Relaxed structures from a DFT study of Hf(OiPr)4 adsorbed on Mo(110), with half a layer of O in threefold hollows (2×1)

They can include metastable forms and reference structures, such as a clean host or a free molecule. Learned potentials proposed many of the starting structures, and made any amorphous part.

A slab (C12H28HfMo104O17), relaxed in vdW-DF2 with the first 52 atoms held:
162
Lattice="14.0718 0 0 -5.5546 13.6161 0 0 0 32.8576" pbc="T T F"
Mo 2.222 0.524 5.134
Mo 9.258 0.524 5.134
Mo -0.371 1.571 5.134
Mo 6.666 1.571 5.134
Mo 4.073 2.618 5.134
Mo 11.109 2.618 5.134
Mo 1.482 3.666 5.134
Mo 8.517 3.666 5.134
Mo -1.111 4.713 5.134
Mo 5.925 4.713 5.134
Mo 3.333 5.76 5.134
Mo 10.369 5.76 5.134
Mo 0.74 6.808 5.134
Mo 7.777 6.808 5.134
Mo -1.851 7.855 5.134
Mo 5.184 7.855 5.134
Mo 2.593 8.903 5.134
Mo 9.628 8.903 5.134
Mo 0 9.951 5.134
Mo 7.036 9.951 5.134
Mo -2.593 10.998 5.134
Mo 4.444 10.998 5.134
Mo 1.851 12.045 5.134
Mo 8.887 12.045 5.134
Mo -0.74 13.093 5.134
Mo 6.295 13.093 5.134
Mo 0 0 7.417
Mo 7.036 0 7.417
Mo 4.444 1.047 7.417
Mo 11.48 1.047 7.417
Mo 1.851 2.095 7.417
Mo 8.887 2.095 7.417
Mo -0.74 3.142 7.417
Mo 6.295 3.142 7.417
Mo 3.703 4.189 7.417
Mo 10.739 4.189 7.417
Mo 1.111 5.237 7.417
Mo 8.147 5.237 7.417
Mo -1.482 6.284 7.417
Mo 5.555 6.284 7.417
Mo 2.962 7.331 7.417
Mo 9.998 7.331 7.417
Mo 0.371 8.38 7.417
Mo 7.406 8.38 7.417
Mo -2.222 9.427 7.417
Mo 4.814 9.427 7.417
Mo 2.222 10.474 7.417
Mo 9.258 10.474 7.417
Mo -0.371 11.522 7.417
Mo 6.666 11.522 7.417
Mo -2.962 12.569 7.417
Mo 4.073 12.569 7.417
Mo 2.25 0.536 9.682
Mo 9.271 0.517 9.737
Mo -0.345 1.583 9.68
Mo 11.121 2.619 9.689
Mo 8.516 3.646 9.727
Mo 1.496 3.668 9.74
Mo -1.099 4.715 9.735
Mo 5.957 4.694 9.711
Mo 3.358 5.765 9.678
Mo 10.373 5.756 9.734
Mo 0.766 6.81 9.683
Mo 7.783 6.802 9.736
Mo 5.195 7.849 9.735
Mo -1.827 7.861 9.68
Mo 2.605 8.895 9.739
Mo 9.656 8.911 9.681
Mo 0.009 9.945 9.731
Mo 7.065 9.957 9.681
Mo -2.584 11.002 9.733
Mo 4.479 10.995 9.673
Mo 1.883 12.024 9.651
Mo 8.898 12.053 9.741
Mo -0.724 13.096 9.662
Mo 6.306 13.095 9.736
Mo 6.691 1.563 9.776
Mo 4.114 2.615 9.756
Mo 11.631 1.089 11.927
Mo 3.846 4.235 11.922
Mo -1.32 6.342 11.947
Mo 10.157 7.407 11.937
Mo 7.564 8.454 11.939
Mo 4.963 9.485 11.943
Mo 2.383 10.498 11.931
Mo -0.228 11.532 11.911
Mo -2.791 12.625 11.945
Mo 1.423 13.561 11.914
Mo 0.153 0.052 11.95
Mo 4.406 1.035 12.019
Mo 1.811 2.096 12.012
Mo -0.783 3.151 11.997
Mo 10.706 4.238 11.976
Mo 1.262 5.28 11.952
Mo 8.104 5.281 11.993
Mo 5.504 6.326 11.995
Mo 2.908 7.336 12.011
Mo 0.32 8.38 12.01
Mo -2.276 9.441 12.011
Mo 9.209 10.501 12.012
Mo 6.611 11.536 12.014
Mo 4.028 12.573 11.978
Mo 9.057 2.204 12.06
Mo 6.409 3.305 12.223
O 8.583 0.359 13.148
O 3.502 2.562 13.137
O 0.921 3.62 13.136
O -1.673 4.673 13.129
O 9.795 5.738 13.122
O 7.215 6.814 13.119
O 4.616 7.83 13.134
O 2.026 8.849 13.14
O -0.564 9.896 13.139
O -3.155 10.966 13.136
O 8.322 12.018 13.14
O 5.707 13.054 13.136
O 6.076 1.238 13.3
O 6.398 3.533 14.335
H 5.47 5.383 14.435
O 9.253 2.489 14.459
H 11.303 2.785 14.538
H 2.035 11.635 14.461
Hf 7.443 1.587 14.992
C 5.85 4.651 15.157
C 10.493 2.674 15.265
H 3.921 3.66 15.348
H 7.78 5.631 15.36
H 10.84 0.534 15.472
H 10.197 4.816 15.455
C 1.999 11.907 15.535
O 1.876 13.33 15.619
H -0.149 11.595 15.674
H 4.168 11.941 15.691
C 4.662 4.147 15.984
C 6.944 5.324 15.988
H 0.813 10.15 16.01
C 10.766 1.42 16.105
C 10.395 3.956 16.094
H 3.436 10.371 16.072
C 0.765 11.233 16.151
C 3.319 11.453 16.175
H 4.188 5 16.48
H 6.527 6.223 16.452
H 11.712 1.538 16.641
H 11.342 4.124 16.614
H 4.994 3.443 16.745
H 9.977 1.264 16.848
H 9.599 3.874 16.838
H 7.3 4.655 16.769
O 7.189 2.185 16.857
H 0.711 11.452 17.221
H 3.331 11.708 17.239
H 5.375 0.416 17.733
H 7.817 0.693 18.143
C 7.16 1.573 18.171
C 5.735 1.105 18.499
H 5.052 1.956 18.556
H 8.716 2.886 18.942
C 7.701 2.578 19.199
H 7.067 3.468 19.231
H 5.718 0.587 19.462
H 7.72 2.13 20.196
